Relaxed point defects in Ga7AlAs8 (F-43m)

Each is one defect in a periodic cell, named by the atoms that it adds and removes. Nearby atoms may have rearranged, and its site needn't be the most stable one. Unless it was free, the lattice is the bulk crystal's, which may come from another functional.

Sn in place of one As atom (Al8As63Ga56Sn, atomic moments summing to 0.6 μB), relaxed in r2SCAN:
128
Lattice="-11.3375 0 11.3375 0 11.3375 11.3375 -11.3375 11.3375 0" pbc="T T T"
As -1.418 1.415 1.42
As -4.254 4.25 1.416
As -7.088 7.087 1.412
As -9.925 9.92 1.417
Ga -8.504 5.667 2.836
Ga -5.675 8.493 2.839
Ga -11.335 14.17 2.836
Ga -2.835 5.646 2.852
As -4.254 1.415 4.251
As -1.415 4.248 4.252
As -7.086 4.253 4.253
As -9.927 7.089 4.252
As -4.251 7.086 4.25
As -12.753 9.924 4.259
As -7.088 9.929 4.252
As -9.919 12.752 4.253
Ga -2.841 2.85 5.656
Al -5.674 5.675 5.665
Ga -0.001 5.668 5.668
Ga -14.178 8.509 5.672
Ga -8.5 8.493 5.665
Ga -2.833 8.502 5.667
Al -11.35 11.349 5.672
Ga -5.667 11.338 5.672
Ga -8.503 14.171 5.668
As -7.09 1.415 7.085
As -9.925 4.25 7.086
As -4.263 4.262 7.076
As -12.761 7.055 7.059
As -7.088 7.087 7.089
As -1.419 7.083 7.086
As -15.618 9.933 7.061
As -9.921 9.926 7.079
As -4.252 9.919 7.086
As -12.77 12.79 7.056
As -7.087 12.753 7.087
As -9.921 15.59 7.085
Ga -11.278 8.39 8.45
Ga -14.231 11.397 8.445
Ga -5.683 2.851 8.497
Ga -8.486 5.645 8.502
Ga -17.008 8.509 8.5
Ga -5.669 8.503 8.506
Ga -8.504 11.335 8.514
Ga -2.834 11.337 8.504
Ga -11.342 14.167 8.503
Ga -5.667 14.17 8.503
Ga -14.174 16.999 8.502
As -9.922 1.415 9.92
As -7.087 4.249 9.927
As -12.752 4.252 9.925
As -15.62 7.052 9.914
As -9.886 7.051 9.926
As -4.252 7.084 9.92
As -18.423 9.923 9.924
Sn -12.761 9.944 9.917
As -7.082 9.92 9.926
As -1.418 9.917 9.921
As -15.62 12.791 9.907
As -9.889 12.788 9.93
As -4.252 12.752 9.92
As -12.755 15.59 9.923
As -7.089 15.585 9.917
As -9.922 18.422 9.92
Al -11.337 5.663 11.341
Ga -5.67 5.669 11.339
Ga -8.504 8.507 11.344
Ga -2.838 8.502 11.342
Al -17.005 11.346 11.324
Al -5.671 11.342 11.339
Ga -0.004 11.337 11.337
Ga -19.842 14.168 11.341
Ga -14.173 14.167 11.337
Ga -8.493 14.186 11.345
Ga -2.834 14.167 11.335
Al -11.342 17.01 11.335
Ga -5.686 16.984 11.335
Ga -14.226 8.391 11.392
Ga -11.28 11.388 11.39
As -9.922 4.247 12.754
As -12.754 7.049 12.788
As -7.087 7.083 12.758
As -15.6 9.923 12.755
As -9.894 9.933 12.783
As -4.259 9.922 12.752
As -18.422 12.752 12.754
As -12.743 12.786 12.784
As -7.087 12.754 12.757
As -15.593 15.589 12.757
As -9.923 15.603 12.754
As -12.758 18.421 12.757
Ga -11.336 8.506 14.169
Ga -19.845 11.341 14.167
Ga -14.163 11.333 14.168
Ga -8.491 11.33 14.186
Ga -17.011 14.171 14.175
Ga -11.333 14.186 14.183
Ga -5.671 14.165 14.172
Ga -19.842 17 14.174
Ga -14.176 17.006 14.175
Ga -17.006 19.839 14.174
Ga -11.347 19.844 14.172
Ga -14.174 22.668 14.173
As -9.921 7.084 15.589
As -12.753 9.919 15.592
As -7.086 9.92 15.59
As -15.589 12.751 15.587
As -9.919 12.755 15.59
As -18.421 15.59 15.595
As -12.758 15.586 15.589
As -15.59 18.423 15.59
Ga -8.504 8.502 17.006
Al -11.339 11.341 17.002
Ga -5.682 11.329 16.994
Ga -14.174 14.169 17.006
Ga -8.505 14.166 17.005
Al -17.008 17.011 17.007
Ga -11.342 16.986 16.991
As -9.927 9.922 18.416
As -12.757 12.752 18.422
As -15.598 15.584 18.415
As -18.426 18.423 18.423
Ga -11.336 8.502 19.838
Ga -8.506 11.331 19.839
Ga -11.343 14.167 19.842
Ga -19.84 17.008 19.839
Ga -14.175 16.99 19.838
Ga -19.844 19.843 22.669

Sn in place of one As atom (Al8As63Ga56Sn, charge +2, atomic moments summing to 0.6 μB), relaxed in r2SCAN:
128
Lattice="-11.3375 0 11.3375 0 11.3375 11.3375 -11.3375 11.3375 0" pbc="T T T"
As -1.418 1.418 1.419
As -4.254 4.249 1.419
As -7.098 7.092 1.418
As -9.923 9.922 1.416
Ga -5.684 8.48 2.85
Ga -8.513 11.342 2.827
Ga -11.331 14.163 2.832
Ga -2.85 5.641 2.861
As -4.256 1.421 4.248
As -1.405 4.254 4.249
As -9.926 7.096 4.246
As -12.758 9.926 4.249
As -7.089 4.26 4.254
As -4.253 7.092 4.256
As -7.086 9.946 4.251
As -9.919 12.757 4.257
Ga -2.848 2.856 5.648
Al -5.675 5.672 5.669
Ga -14.177 8.515 5.661
Ga -8.489 8.483 5.654
Ga -2.833 8.5 5.676
Al -11.357 11.348 5.659
Ga -11.337 17.008 5.673
As -15.641 9.929 7.039
As -7.094 1.422 7.085
As -9.926 4.25 7.089
As -4.262 4.265 7.079
As -12.764 7.077 7.072
As -7.086 7.096 7.09
As -1.418 7.085 7.088
As -9.905 9.949 7.068
As -4.251 9.921 7.087
As -12.771 12.791 7.053
As -7.085 12.76 7.085
As -9.922 15.588 7.087
Ga -11.217 8.383 8.419
Ga -14.268 11.387 8.402
Ga -5.689 2.854 8.492
Ga -8.479 5.641 8.49
Ga -2.839 5.665 8.501
Ga -5.662 8.503 8.509
Ga -8.484 11.333 8.514
Ga -2.836 11.334 8.508
Ga -11.355 14.174 8.5
Ga -8.508 17.01 8.5
Ga -11.338 19.838 8.504
As -9.921 1.416 9.925
As -12.752 4.249 9.926
As -7.09 4.254 9.937
As -15.606 7.078 9.916
As -9.886 7.06 9.937
As -4.251 7.086 9.923
As -18.431 9.925 9.92
As -7.076 9.923 9.927
As -1.418 9.922 9.921
Sn -12.76 9.959 9.911
As -15.621 12.786 9.907
As -9.907 12.775 9.916
As -4.252 12.757 9.921
As -12.756 15.599 9.92
As -7.084 15.592 9.907
As -9.922 18.424 9.919
Al -11.337 5.65 11.341
Ga -8.481 8.502 11.343
Ga -2.836 8.504 11.339
Al -17.017 11.343 11.32
Al -5.663 11.342 11.339
Ga -0.004 11.334 11.338
Ga -19.845 14.163 11.347
Ga -14.175 14.171 11.32
Ga -2.834 14.162 11.338
Ga -17.001 17.006 11.342
Al -11.344 17.016 11.334
Ga -8.512 19.842 11.332
Ga -8.491 14.184 11.354
Ga -5.691 16.983 11.36
Ga -14.244 8.389 11.453
Ga -11.225 11.372 11.455
As -9.93 15.598 12.747
As -9.919 4.251 12.758
As -12.742 7.058 12.791
As -7.081 7.081 12.763
As -15.607 9.942 12.769
As -9.87 9.912 12.807
As -4.255 9.924 12.752
As -18.42 12.753 12.757
As -12.759 12.776 12.771
As -7.087 12.755 12.753
As -15.587 15.586 12.756
As -12.759 18.426 12.754
Ga -11.337 8.502 14.194
Ga -14.162 11.327 14.187
Ga -8.473 11.34 14.205
Ga -2.839 11.334 14.167
Ga -17.01 14.169 14.173
Ga -11.324 14.184 14.188
Ga -5.679 14.163 14.178
Ga -19.839 16.996 14.175
Ga -14.175 17.011 14.169
Ga -8.51 16.99 14.174
Ga -16.995 19.834 14.171
Ga -11.347 19.845 14.165
As -9.916 7.081 15.593
As -12.75 9.922 15.601
As -7.087 9.905 15.591
As -15.588 12.758 15.587
As -9.924 12.755 15.592
As -18.417 15.592 15.595
As -12.771 15.59 15.593
As -15.587 18.422 15.595
Ga -16.997 11.34 17.013
Al -11.339 11.341 17.015
Ga -5.701 11.34 16.977
Ga -19.84 14.172 17.004
Ga -14.177 14.164 17.017
Ga -8.503 14.165 17.002
Al -17.007 17.01 17.01
Ga -11.322 16.982 16.986
Ga -19.847 19.833 17.016
As -9.926 9.922 18.422
As -12.759 12.754 18.428
As -15.591 15.595 18.422
As -18.422 18.424 18.427
Ga -8.512 11.333 19.838
Ga -16.997 14.167 19.837
Ga -11.342 14.158 19.846
Ga -14.169 16.987 19.849
Ga -17.019 19.851 19.84

Ni in place of one Ga atom (Al4As32Ga27Ni, charge -1, atomic moments summing to 1.6 μB), loosely relaxed in r2SCAN:
64
Lattice="0 11.3375 0 -11.3375 0 0 0 0 11.3375" pbc="T T T"
Ga -2.797 2.785 0.007
Al -0.015 5.657 0.009
Ga -8.553 8.54 0.006
Al -5.68 11.324 0.009
As -1.357 1.304 1.353
As -7.096 1.418 1.41
As -9.921 4.24 1.41
As -4.24 4.236 1.409
As -7.102 7.099 1.41
As -1.424 7.086 1.417
As -4.251 9.915 1.417
As -10.033 9.981 1.354
Ga -2.824 0.018 2.818
Ga -5.672 2.833 2.828
Ga -0.009 2.785 2.792
Ga -8.506 5.666 2.827
Ga -2.834 5.667 2.831
Ga -11.32 8.513 2.818
Ga -5.67 8.504 2.831
Ga -8.552 11.33 2.792
As -1.411 4.235 4.235
As -7.087 4.252 4.248
As -7.102 9.927 4.235
As -1.422 9.915 4.247
As -9.934 1.404 4.26
As -4.255 1.416 4.252
As -9.92 7.083 4.252
As -4.259 7.079 4.256
Ga -5.669 0.003 5.665
Ga -8.506 2.832 5.658
Ga -2.832 2.834 5.668
Ga -11.335 5.668 5.664
Al -5.673 5.664 5.669
Ga -8.503 8.506 5.669
Ga -2.834 8.504 5.666
Al -0.014 11.325 5.676
As -7.083 1.421 7.078
As -1.417 1.417 7.091
As -9.916 4.256 7.078
As -4.252 4.253 7.085
As -7.084 7.084 7.084
As -1.41 7.098 7.096
As -9.921 9.921 7.091
As -4.24 9.926 7.096
Ga -8.515 0.034 8.507
Ga -11.303 2.823 8.507
Ga -5.662 2.831 8.502
Ga -8.505 5.675 8.503
Ga -2.829 5.667 8.502
Ga -5.671 8.508 8.502
Ga -0.008 8.54 8.547
Ga -2.799 11.329 8.547
As -4.263 1.405 9.931
As -1.416 4.239 9.916
As -7.081 4.255 9.914
As -9.934 7.074 9.93
As -4.257 7.081 9.917
As -7.098 9.922 9.917
As -9.961 1.377 9.953
As -1.356 9.982 10.026
Ni -11.303 0.034 11.3
Ga -8.515 2.822 11.296
Ga -5.67 5.669 11.334
Ga -2.823 8.515 11.312

Ni in place of one Ga atom (Al4As32Ga27Ni, charge +1), relaxed in r2SCAN:
64
Lattice="0 11.3375 0 -11.3375 0 0 0 0 11.3375" pbc="T T T"
Al -0.017 5.661 0.013
Ga -2.829 8.509 0.011
Al -5.677 11.32 0.012
As -1.35 1.256 1.351
As -7.101 1.417 1.4
As -9.92 4.237 1.4
As -4.235 4.228 1.413
As -7.11 7.103 1.413
As -1.427 7.076 1.424
As -4.261 9.912 1.424
As -10.082 9.986 1.352
Ga -8.546 0.024 2.791
Ga -11.314 2.792 2.791
Ga -5.673 2.833 2.825
Ga -8.504 5.665 2.825
Ga -2.838 5.667 2.833
Ga -5.671 8.501 2.833
Ga -0.015 8.505 2.83
Ga -2.831 11.323 2.831
As -4.249 1.417 4.243
As -1.418 4.23 4.232
As -7.087 4.251 4.244
As -9.92 7.09 4.243
As -7.108 9.92 4.232
As -9.935 1.403 4.262
As -4.263 7.075 4.258
As -1.427 9.91 4.259
Ga -5.667 0.019 5.664
Ga -8.497 2.842 5.658
Ga -2.83 2.834 5.668
Ga -11.319 5.671 5.663
Al -5.672 5.666 5.669
Ga -8.503 8.508 5.669
Ga -2.838 8.5 5.667
Al -0.017 11.321 5.673
As -7.081 1.427 7.077
As -1.406 1.418 7.094
As -9.911 4.258 7.078
As -4.248 4.251 7.083
As -7.086 7.09 7.083
As -1.42 7.099 7.103
As -9.921 9.931 7.094
As -4.238 9.917 7.103
Ga -8.509 0.039 8.501
Ga -2.793 0.021 8.538
Ga -11.298 2.829 8.502
Ga -5.659 2.84 8.494
Ga -8.496 5.679 8.494
Ga -2.83 5.665 8.502
Ga -11.317 8.543 8.539
Ga -5.673 8.509 8.503
As -4.264 1.4 9.93
As -1.404 4.237 9.915
As -7.082 4.255 9.908
As -9.938 7.073 9.93
As -4.247 7.091 9.918
As -7.103 9.933 9.916
As -9.993 1.346 9.981
As -1.351 9.987 10.071
Ni -11.309 0.027 11.307
Ga -8.511 2.827 11.293
Ga -2.79 2.788 11.309
Ga -5.667 5.671 11.316
Ga -8.551 8.546 11.31

Ni in place of one Ga atom (Al4As32Ga27Ni, charge -3), relaxed in r2SCAN:
64
Lattice="0 11.3375 0 -11.3375 0 0 0 0 11.3375" pbc="T T T"
Ga -2.805 2.779 0.053
Ga -8.558 8.532 0.053
As -1.312 1.318 1.296
As -10.019 10.026 1.295
As -7.106 1.408 1.411
As -9.929 4.232 1.411
As -4.258 4.253 1.405
As -7.084 7.08 1.406
As -1.414 7.106 1.396
As -4.232 9.924 1.397
Ga -2.782 0.065 2.765
Ga -5.676 2.826 2.822
Ga -0.064 2.783 2.783
Ga -8.511 5.662 2.822
Ga -2.829 5.68 2.811
Ga -5.657 8.508 2.812
Ga -11.273 8.556 2.764
Ga -8.556 11.274 2.782
As -9.937 1.401 4.238
As -4.254 1.408 4.24
As -7.1 4.237 4.249
As -1.421 4.252 4.239
As -9.929 7.084 4.24
As -4.264 7.072 4.245
As -7.086 9.917 4.238
As -1.414 9.924 4.213
Ga -2.83 8.508 5.634
Ga -5.675 0.003 5.658
Ga -8.523 2.814 5.668
Ga -2.836 2.826 5.661
Ga -11.334 5.663 5.658
Al -5.683 5.655 5.663
Ga -8.511 8.502 5.661
Al -0.013 11.324 5.666
As -7.105 1.393 7.09
As -1.425 1.41 7.09
As -9.945 4.232 7.09
As -4.264 4.24 7.082
As -7.098 7.073 7.083
As -1.425 7.081 7.066
As -9.929 9.912 7.09
As -4.256 9.914 7.066
Ga -5.679 2.815 8.505
Ga -8.523 5.658 8.506
Ga -2.836 5.661 8.497
Ga -5.677 8.501 8.497
Ga -0.064 8.535 8.534
Ga -2.804 11.275 8.533
Ga -8.571 0.049 8.558
Ga -11.289 2.766 8.559
As -4.254 1.399 9.921
As -7.104 4.234 9.926
As -1.431 4.228 9.917
As -9.94 7.084 9.921
As -4.253 7.084 9.914
As -7.11 9.906 9.916
As -10.06 1.277 10.046
As -1.313 10.026 9.994
Ga -8.57 2.767 11.273
Ga -5.674 5.664 11.316
Al -0.014 5.653 11.333
Ga -2.778 8.56 11.256
Al -5.685 11.323 11.333
Ni -0.021 11.317 11.336

Ni in place of one Ga atom (Al4As32Ga27Ni, charge -2, atomic moments summing to 0.9 μB), loosely relaxed in r2SCAN:
64
Lattice="0 11.3375 0 -11.3375 0 0 0 0 11.3375" pbc="T T T"
Ga -2.834 2.827 0.034
Al -0.012 5.659 0.001
Ga -8.51 8.504 0.035
Al -5.679 11.326 0
Ni -11.31 0.027 0.05
As -1.388 1.348 1.304
As -9.989 9.949 1.305
As -7.103 1.411 1.409
As -9.926 4.235 1.409
As -4.265 4.265 1.421
As -7.072 7.072 1.421
As -1.416 7.099 1.409
As -4.24 9.923 1.409
Ga -2.806 0.054 2.789
Ga -5.678 2.83 2.827
Ga -0.047 2.782 2.775
Ga -8.508 5.659 2.827
Ga -2.829 5.68 2.828
Ga -11.284 8.532 2.789
Ga -5.658 8.509 2.828
Ga -8.554 11.289 2.775
As -9.937 1.4 4.233
As -1.413 4.243 4.239
As -7.094 9.924 4.24
As -1.414 9.924 4.221
As -4.259 1.415 4.25
As -7.092 4.246 4.253
As -9.922 7.078 4.25
As -4.252 7.085 4.261
Ga -5.669 0.005 5.668
Ga -8.517 2.821 5.659
Ga -2.831 2.829 5.667
Ga -11.333 5.668 5.668
Al -5.673 5.665 5.669
Ga -8.509 8.506 5.667
Ga -2.821 8.517 5.661
Al -0.012 11.326 5.667
As -7.096 1.406 7.084
As -1.414 1.417 7.093
As -9.932 4.242 7.084
As -4.255 4.249 7.084
As -7.088 7.083 7.085
As -1.405 7.103 7.096
As -9.92 9.925 7.093
As -4.235 9.932 7.095
Ga -8.541 0.046 8.543
Ga -11.292 2.797 8.543
Ga -5.675 2.826 8.501
Ga -8.512 5.664 8.501
Ga -2.829 5.672 8.5
Ga -5.666 8.509 8.5
Ga -0.02 8.553 8.562
Ga -2.786 11.317 8.562
As -4.261 1.415 9.928
As -7.098 4.24 9.922
As -1.424 4.242 9.915
As -9.923 7.077 9.928
As -4.245 7.093 9.92
As -7.096 9.914 9.915
As -10.022 1.316 9.996
As -1.307 10.033 10.032
Ga -8.552 2.785 11.283
Ga -5.669 5.668 11.323
Ga -2.787 8.552 11.285

Ni in place of one Ga atom (Al4As32Ga27Ni, atomic moments summing to 2.2 μB), relaxed in r2SCAN:
64
Lattice="0 11.3375 0 -11.3375 0 0 0 0 11.3375" pbc="T T T"
Al -0.006 5.664 0.002
Al -5.674 11.331 0.002
Ni -0.035 11.303 0.025
As -7.082 1.42 1.415
As -1.361 1.38 1.359
As -9.918 4.255 1.415
As -4.245 4.25 1.416
As -7.087 7.093 1.417
As -1.415 7.09 1.408
As -4.248 9.923 1.409
As -9.958 9.977 1.359
Ga -8.512 0.01 2.819
Ga -2.814 0.009 2.808
Ga -11.327 2.826 2.819
Ga -5.668 2.84 2.832
Ga -8.498 5.67 2.832
Ga -2.832 5.68 2.83
Ga -11.329 8.523 2.808
Ga -5.657 8.506 2.83
As -4.246 1.417 4.242
As -1.42 4.249 4.242
As -9.92 7.092 4.243
As -7.088 9.918 4.242
As -1.413 9.924 4.242
As -9.927 1.41 4.257
As -7.088 4.25 4.253
As -4.259 7.078 4.254
Ga -5.672 0.01 5.668
Ga -8.504 2.834 5.669
Ga -2.835 2.839 5.666
Ga -11.328 5.666 5.668
Al -5.673 5.665 5.669
Ga -8.498 8.502 5.665
Ga -2.833 8.505 5.651
Al -0.007 11.331 5.669
As -7.102 1.408 7.097
As -1.418 1.419 7.079
As -9.929 4.236 7.097
As -4.258 4.249 7.084
As -7.088 7.08 7.083
As -1.421 7.092 7.083
As -9.919 9.92 7.079
As -4.246 9.917 7.083
Ga -8.536 0.001 8.532
Ga -2.824 0.01 8.508
Ga -11.336 2.802 8.532
Ga -5.673 2.833 8.5
Ga -8.504 5.664 8.501
Ga -2.836 5.669 8.493
Ga -11.328 8.515 8.508
Ga -5.669 8.502 8.493
As -4.26 1.411 9.924
As -7.102 4.236 9.926
As -1.419 4.255 9.914
As -9.927 7.077 9.923
As -4.249 7.089 9.915
As -7.083 9.919 9.914
As -10.016 1.322 10.012
As -1.366 9.972 9.951
Ga -8.536 2.802 11.334
Ga -2.822 2.825 11.325
Ga -5.672 5.666 11.325
Ga -8.512 8.516 11.325
Ga -2.817 8.521 11.322
